Relaxed structures: P6/mmm HfB2(0001) on Fddd TiSi2(001)

7 cells of HfB2(0001) on 3 of TiSi2(001), with [1-540] along [010]; the film is strained by −0.2% and −0.8% in the plane and +0.5% along its normal. The learned potential PET-MAD placed the film on the substrate, for up to three pairs of terminations. DFT then relaxed up to 6 Å on each side of the interface, with the rest of the substrate held and the rest of the film rigid, and the same atoms of each slab alone.

The interface (56 B, 28 Hf, 36 Si and 18 Ti atoms), relaxed in r2SCAN+rVV10:
138
Lattice="7.1139 4.1312 0 -7.1555 4.1312 0 0 0 38.4" pbc="T T F"
Si -2.375 1.488 6.734
Si 2.381 1.488 6.734
Si -0.024 2.642 6.736
Ti -2.403 4.13 6.712
Ti 2.353 4.13 6.712
Ti 7.11 4.13 6.712
Si -0.018 5.619 6.734
Si -2.423 6.773 6.736
Si 2.333 6.773 6.736
Si 0.021 1.376 8.842
Si -2.422 2.752 8.841
Si 2.334 2.752 8.841
Ti -4.778 4.131 8.815
Ti -0.022 4.131 8.815
Ti 4.735 4.131 8.815
Si -2.378 5.507 8.842
Si 2.378 5.507 8.842
Si -0.065 6.883 8.841
Ti -1.2 2.065 10.95
Ti 3.556 2.065 10.95
Si -3.562 3.47 10.947
Si 1.195 3.47 10.947
Si 5.951 3.47 10.947
Si -5.997 4.792 10.947
Si -1.241 4.792 10.947
Si 3.515 4.792 10.947
Ti 1.157 6.197 10.95
Ti 1.173 2.076 13.031
Si 1.115 4.81 13.049
Ti -1.211 6.194 13.041
Si -5.937 3.468 13.109
Si -1.182 3.466 13.075
Si 3.608 3.452 13.052
Si -3.6 4.791 13.056
Si 5.903 4.792 13.11
Ti 3.536 6.192 13.077
Ti 2.39 4.174 15.113
Si -4.778 5.478 15.117
Si -0.035 2.748 15.191
Ti -2.421 4.106 15.235
Si -0.001 5.567 15.196
Si -2.425 6.816 15.172
Ti 0.011 0.014 15.329
Si -2.324 1.421 15.28
Si 2.324 6.819 15.258
Si 2.365 2.718 17.04
Ti 4.799 3.958 17.271
Ti -4.96 4.147 17.273
Ti 0.056 4.223 17.251
Si -2.432 2.758 17.536
Si 2.552 5.247 17.49
Si -2.574 5.316 17.492
Si 0.093 1.703 17.572
Si -0.093 6.801 17.566
Hf 2.299 2.676 19.65
Hf 0.28 0.284 19.804
Hf -0.763 3.233 19.786
Hf -3.762 3.877 19.808
Hf 4.309 5.102 19.783
Hf 1.248 5.681 19.76
Hf -1.734 6.258 19.787
B -1.074 1.51 21.488
B 0.628 2.1 21.473
B -2.443 2.694 21.514
B -5.501 3.287 21.493
B 3.998 3.285 21.471
B 0.954 3.868 21.465
B 5.695 3.877 21.491
B -2.107 4.469 21.485
B 2.635 4.457 21.46
B -0.412 5.048 21.49
B -5.168 5.062 21.475
B -3.477 5.659 21.465
B 2.969 6.232 21.483
B -0.085 6.822 21.502
Hf 0.289 0.332 23.235
Hf 2.313 2.696 23.227
Hf -0.742 3.281 23.231
Hf -3.808 3.877 23.233
Hf 4.336 5.052 23.231
Hf 1.278 5.639 23.23
Hf -1.784 6.236 23.233
B -1.077 1.513 24.965
B 0.617 2.102 24.965
B -2.444 2.692 24.965
B -5.505 3.283 24.965
B 4.01 3.284 24.965
B 0.949 3.874 24.965
B 5.704 3.873 24.965
B -2.111 4.464 24.965
B 2.643 4.463 24.965
B -5.172 5.054 24.965
B -0.418 5.053 24.965
B -3.478 5.643 24.965
B 2.976 6.235 24.965
B -0.085 6.825 24.965
Hf 0.287 0.332 26.712
Hf 2.313 2.693 26.712
Hf -0.747 3.283 26.712
Hf -3.808 3.873 26.712
Hf 4.34 5.054 26.712
Hf 1.279 5.644 26.712
Hf -1.781 6.234 26.712
B -1.078 1.511 28.435
B 0.617 2.101 28.435
B -2.444 2.691 28.435
B -5.504 3.281 28.435
B 4.01 3.281 28.435
B 0.949 3.871 28.435
B 5.705 3.871 28.435
B -2.112 4.462 28.435
B 2.644 4.461 28.435
B -5.173 5.052 28.435
B -0.417 5.052 28.435
B -3.478 5.642 28.435
B 2.976 6.232 28.435
B -0.085 6.822 28.435
Hf 0.286 0.33 30.185
Hf 2.313 2.691 30.185
Hf -0.748 3.281 30.185
Hf -3.809 3.871 30.185
Hf 4.339 5.052 30.185
Hf 1.279 5.642 30.185
Hf -1.782 6.232 30.185
B -1.076 1.51 31.799
B 0.619 2.099 31.796
B -2.441 2.689 31.796
B -5.502 3.28 31.796
B 4.011 3.28 31.799
B 0.951 3.87 31.799
B 5.707 3.87 31.796
B -2.11 4.461 31.799
B 2.646 4.46 31.796
B -0.415 5.05 31.796
B -5.171 5.051 31.799
B -3.475 5.64 31.796
B 2.977 6.231 31.799
B -0.083 6.821 31.799

The strained slab of P6/mmm HfB2(0001) alone (56 B and 28 Hf atoms), relaxed in r2SCAN+rVV10:
84
Lattice="7.1139 4.1312 0 -7.1555 4.1312 0 0 0 25.6" pbc="T T F"
Hf 0.302 0.346 6.798
Hf 2.328 2.707 6.798
Hf -0.732 3.297 6.798
Hf -3.793 3.887 6.798
Hf 4.355 5.067 6.798
Hf 1.294 5.657 6.798
Hf -1.766 6.248 6.798
B -1.066 1.526 8.482
B 0.635 2.116 8.482
B -2.426 2.707 8.482
B -5.486 3.297 8.482
B 4.021 3.297 8.482
B 0.961 3.887 8.482
B 5.722 3.887 8.482
B -2.1 4.477 8.482
B 2.662 4.477 8.482
B -5.161 5.067 8.482
B -0.399 5.067 8.482
B -3.46 5.657 8.482
B 2.987 6.248 8.482
B -0.073 6.838 8.482
Hf 0.302 0.346 10.225
Hf 2.328 2.707 10.225
Hf -0.732 3.297 10.225
Hf -3.793 3.887 10.225
Hf 4.355 5.067 10.225
Hf 1.294 5.657 10.225
Hf -1.767 6.247 10.225
B -1.062 1.527 11.963
B 0.632 2.116 11.963
B -2.429 2.706 11.963
B -5.49 3.296 11.963
B 4.025 3.297 11.963
B 0.964 3.888 11.963
B 5.719 3.886 11.963
B -2.096 4.478 11.963
B 2.658 4.476 11.963
B -5.157 5.068 11.963
B -0.403 5.067 11.963
B -3.463 5.657 11.963
B 2.991 6.248 11.963
B -0.07 6.838 11.963
Hf 0.302 0.346 13.71
Hf 2.329 2.707 13.71
Hf -0.732 3.297 13.71
Hf -3.793 3.887 13.71
Hf 4.355 5.067 13.71
Hf 1.294 5.657 13.71
Hf -1.766 6.248 13.71
B -1.063 1.524 15.434
B 0.632 2.114 15.434
B -2.429 2.704 15.434
B -5.489 3.295 15.434
B 4.025 3.295 15.434
B 0.964 3.885 15.434
B 5.72 3.885 15.434
B -2.097 4.475 15.434
B 2.659 4.475 15.434
B -5.157 5.065 15.434
B -0.402 5.065 15.434
B -3.463 5.655 15.434
B 2.991 6.245 15.434
B -0.07 6.836 15.434
Hf 0.301 0.344 17.184
Hf 2.328 2.704 17.184
Hf -0.733 3.295 17.184
Hf -3.794 3.885 17.184
Hf 4.354 5.065 17.184
Hf 1.294 5.655 17.184
Hf -1.767 6.245 17.184
B -1.061 1.523 18.797
B 0.634 2.113 18.795
B -2.426 2.703 18.795
B -5.487 3.293 18.795
B 4.026 3.294 18.797
B 0.966 3.884 18.797
B 5.722 3.883 18.795
B -2.095 4.474 18.797
B 2.661 4.473 18.795
B -5.156 5.064 18.797
B -0.4 5.064 18.795
B -3.46 5.654 18.795
B 2.992 6.245 18.797
B -0.068 6.835 18.797

The interface (56 B, 28 Hf, 36 Si and 18 Ti atoms), relaxed in r2SCAN+rVV10:
138
Lattice="7.1139 4.1312 0 -7.1555 4.1312 0 0 0 38.4" pbc="T T F"
Si -2.375 1.488 6.93
Si 2.381 1.488 6.93
Si -0.024 2.642 6.932
Ti -2.403 4.13 6.907
Ti 2.353 4.13 6.907
Ti 7.11 4.13 6.907
Si -0.018 5.619 6.93
Si -2.423 6.773 6.932
Si 2.333 6.773 6.932
Si 0.021 1.376 9.038
Si -2.422 2.752 9.037
Si 2.334 2.752 9.037
Ti -4.778 4.131 9.011
Ti -0.022 4.131 9.011
Ti 4.735 4.131 9.011
Si -2.378 5.507 9.038
Si 2.378 5.507 9.038
Si -0.065 6.883 9.037
Ti -1.2 2.065 11.146
Ti 3.556 2.065 11.146
Si -3.562 3.47 11.143
Si 1.195 3.47 11.143
Si 5.951 3.47 11.143
Si -5.997 4.792 11.143
Si -1.241 4.792 11.143
Si 3.515 4.792 11.143
Ti 1.157 6.197 11.146
Ti 1.178 2.065 13.231
Ti -3.557 2.064 13.263
Si -5.956 3.466 13.256
Si -1.173 3.453 13.258
Si 3.569 3.467 13.279
Si -3.626 4.809 13.257
Si 1.157 4.795 13.255
Si 5.902 4.795 13.279
Ti -1.242 6.197 13.263
Si -2.292 1.357 15.433
Si 2.393 1.428 15.351
Si -0.037 2.701 15.351
Si 4.649 2.773 15.432
Ti -2.4 4.13 15.364
Ti 2.342 4.168 15.446
Si 0.018 5.493 15.351
Si 2.297 6.898 15.35
Ti -0.028 8.223 15.445
Si -0.009 1.355 17.548
Si -2.229 2.769 17.539
Si 2.366 2.774 17.547
Ti -0.036 4.101 17.483
Ti -4.762 4.158 17.482
Si -2.572 5.492 17.538
Si 2.65 5.715 17.507
Si -0.335 6.675 17.507
Ti 4.735 4.129 17.844
B 1.029 1.134 19.419
B 1.327 2.992 19.419
B 0.289 5.872 19.39
B 2.026 6.516 19.39
B -0.704 0.602 19.522
B -1.692 3.537 19.457
B 3.06 3.524 19.522
B -3.107 4.72 19.456
B 3.377 5.275 19.522
B -1.063 7.113 19.522
B -2.063 1.758 19.562
B -2.736 6.499 19.562
B -4.785 4.121 19.652
B -0.014 4.136 19.651
Hf 2.704 1.774 21.232
Hf -0.348 2.352 21.232
Hf -3.406 2.944 21.25
Hf 1.681 4.725 21.243
Hf -1.394 5.312 21.249
Hf 0.634 7.663 21.242
Hf 4.735 4.128 21.258
B -0.682 0.588 22.973
B 1.015 1.174 22.966
B -2.048 1.767 22.98
B 1.341 2.952 22.966
B -1.712 3.536 22.965
B 3.039 3.537 22.973
B -4.78 4.129 22.983
B -0.019 4.128 22.983
B -3.087 4.72 22.965
B 3.37 5.31 22.976
B 0.309 5.894 22.965
B -2.751 6.489 22.98
B 2.006 6.494 22.965
B -1.055 7.078 22.976
Hf 2.709 1.768 24.704
Hf -0.352 2.358 24.704
Hf -3.413 2.948 24.704
Hf 4.735 4.128 24.704
Hf 1.675 4.719 24.704
Hf -1.386 5.309 24.704
Hf 0.64 7.669 24.704
B -0.682 0.588 26.451
B 1.012 1.177 26.451
B -2.049 1.767 26.451
B 1.345 2.949 26.451
B -1.716 3.539 26.451
B 3.038 3.538 26.451
B -4.777 4.129 26.451
B -0.022 4.128 26.451
B -3.083 4.718 26.451
B 3.371 5.309 26.451
B 0.31 5.9 26.451
B -2.75 6.49 26.451
B 2.004 6.489 26.451
B -1.057 7.079 26.451
Hf 2.707 1.768 28.192
Hf -0.354 2.358 28.192
Hf -3.414 2.948 28.192
Hf 4.734 4.128 28.192
Hf 1.673 4.719 28.192
Hf -1.388 5.309 28.192
Hf 0.639 7.669 28.192
B -0.685 0.586 29.898
B 1.01 1.176 29.898
B -2.051 1.766 29.898
B 1.342 2.947 29.898
B -1.719 3.537 29.898
B 3.036 3.536 29.898
B -4.78 4.127 29.898
B -0.024 4.127 29.898
B -3.085 4.717 29.898
B 3.368 5.307 29.898
B 0.308 5.897 29.898
B -2.753 6.488 29.898
B 2.002 6.487 29.898
B -1.059 7.077 29.898
Hf 2.708 1.769 31.612
Hf -0.353 2.359 31.612
Hf -3.414 2.949 31.612
Hf 4.734 4.13 31.612
Hf 1.673 4.72 31.612
Hf -1.387 5.31 31.612
Hf 0.639 7.671 31.612

The strained slab of P6/mmm HfB2(0001) alone (56 B and 28 Hf atoms), relaxed in r2SCAN+rVV10:
84
Lattice="7.1139 4.1312 0 -7.1555 4.1312 0 0 0 25.6" pbc="T T F"
B -0.681 0.589 6.748
B 1.014 1.175 6.748
B -2.047 1.765 6.748
B 1.345 2.95 6.748
B -1.716 3.54 6.748
B 3.04 3.536 6.748
B -4.776 4.13 6.748
B -0.021 4.126 6.748
B -3.081 4.716 6.748
B 3.372 5.311 6.748
B 0.311 5.9 6.748
B -2.75 6.491 6.748
B 2.005 6.487 6.748
B -1.055 7.077 6.748
Hf 2.71 1.768 8.366
Hf -0.351 2.358 8.366
Hf -3.412 2.948 8.367
Hf 4.736 4.128 8.367
Hf 1.676 4.718 8.367
Hf -1.385 5.309 8.366
Hf 0.641 7.669 8.366
B -0.683 0.586 10.146
B 1.015 1.178 10.146
B -2.045 1.768 10.146
B 1.343 2.947 10.146
B -1.717 3.537 10.146
B 3.042 3.539 10.146
B -4.778 4.127 10.146
B -0.019 4.129 10.146
B -3.079 4.719 10.146
B 3.37 5.308 10.146
B 0.309 5.898 10.146
B -2.752 6.488 10.146
B 2.008 6.49 10.146
B -1.053 7.08 10.146
Hf 2.71 1.768 11.891
Hf -0.351 2.358 11.891
Hf -3.412 2.948 11.891
Hf 4.736 4.128 11.891
Hf 1.676 4.718 11.891
Hf -1.385 5.309 11.891
Hf 0.641 7.669 11.891
B -0.681 0.588 13.637
B 1.013 1.177 13.637
B -2.048 1.767 13.637
B 1.346 2.949 13.637
B -1.715 3.539 13.637
B 3.039 3.538 13.637
B -4.776 4.129 13.637
B -0.021 4.128 13.637
B -3.082 4.718 13.637
B 3.372 5.309 13.637
B 0.311 5.899 13.637
B -2.749 6.489 13.637
B 2.005 6.488 13.637
B -1.055 7.079 13.637
Hf 2.708 1.768 15.378
Hf -0.353 2.358 15.378
Hf -3.413 2.948 15.378
Hf 4.735 4.128 15.378
Hf 1.674 4.718 15.378
Hf -1.387 5.309 15.378
Hf 0.64 7.669 15.378
B -0.684 0.586 17.084
B 1.011 1.176 17.084
B -2.05 1.766 17.084
B 1.343 2.946 17.084
B -1.718 3.537 17.084
B 3.037 3.536 17.084
B -4.779 4.127 17.084
B -0.023 4.127 17.084
B -3.084 4.717 17.084
B 3.369 5.307 17.084
B 0.309 5.897 17.084
B -2.752 6.487 17.084
B 2.003 6.487 17.084
B -1.057 7.077 17.084
Hf 2.709 1.769 18.798
Hf -0.352 2.359 18.798
Hf -3.413 2.949 18.798
Hf 4.735 4.13 18.798
Hf 1.674 4.72 18.798
Hf -1.386 5.31 18.798
Hf 0.64 7.67 18.798
